Monoclinic TaRh from first principles

TaRh was derived from TaRh (P4/mmm; itself a constructed crystal) by relaxing it anew from a structure of space group P2/m.

We optimised the atoms and lattice with plane-wave PBEsol, keeping the symmetry. For comparison we relaxed it with the machine-learned potential PET-MAD-S 1.6.

Computing times, on virtual CPUs of a shared AMD EPYC server
Method | k-points | One run
PBEsol | 8×13×6 | 42 s on 1 CPU
r2SCAN | 8×13×6 | 86 s on 1 CPU
HSE06 | 7×11×5 | 36 s on 6 CPUs
PET-MAD-S 1.6 | n/a | under 1 s on 1 CPU
One run is the wall time to compute the 6-atom cell from scratch, at fixed geometry with those k-points, plus any analysis of its bands, orbitals and charges, which differs between methods.

The plasma energy is the unscreened one, from the bands' slopes on the Fermi surface, which was sampled on a fine grid of its own, and not on the k-mesh. It is not the plasmon's energy, which is shifted by transitions between bands. Among metals that have been measured, Drude fits to optical data mostly come within 10% of such values for simple and noble metals. They are up to about 40% lower for transition metals and their compounds, and lower still for strongly correlated ones. The mean over directions is a root mean square. Spin-orbit coupling can matter with Ta: in tests on metals with 5d elements, it lowered the plasma energy by 5% typically and 17% at most. The product ρλ of resistivity and mean free path follows from the Fermi surface alone, which was sampled on a fine grid of its own, and not on the k-mesh. It assumes one mean free path λ for all electrons, and gives neither ρ nor λ by itself. The smaller it is, the less resistivity a thin film's or wire's surfaces add. As a guide to real films it is rough: among metals that have been measured, fits to resistivity against thickness match it for some, and are larger for most, at times tenfold. The mean over directions is a harmonic one. Spin-orbit coupling can matter with Ta: in tests on W and Pt, it raised ρλ by 10 to 25%.

data_TaRh
_symmetry_space_group_name_H-M 'P2/m'
_symmetry_Int_Tables_number 10
_cell_length_a 4.817
_cell_length_b 2.822
_cell_length_c 7.047
_cell_angle_alpha 90
_cell_angle_beta 104.96
_cell_angle_gamma 90
loop_
_atom_site_label
_atom_site_fract_x
_atom_site_fract_y
_atom_site_fract_z
Rh1 0.5 0.5 0
Rh2 0.2524 0.5 0.33
Ta1 0 0 0
Ta2 0.2571 0 0.6619

Property | Method and value
Formation energy (eV/atom) | PBEsol gives −0.459, PET-MAD-S 1.6 gives −0.468
Volume per atom (Å³) | PBEsol gives 15.43, PET-MAD-S 1.6 gives 15.59
Drude plasma energy (mean over directions), in eV | PBEsol gives 5.36
Resistivity times mean free path, ρλ (mean over directions), in 10⁻¹⁶ Ω m² | PBEsol gives 7.52

It has no band gap in PBEsol, and the states at the Fermi level are mainly Ta d and Rh d. It has none in HSE06 either.

At 0 K, PET-MAD-S 1.6 finds almost no stiffness against one strain. In PBEsol another structure, of space group P4/mmm, lies 23 meV/atom lower.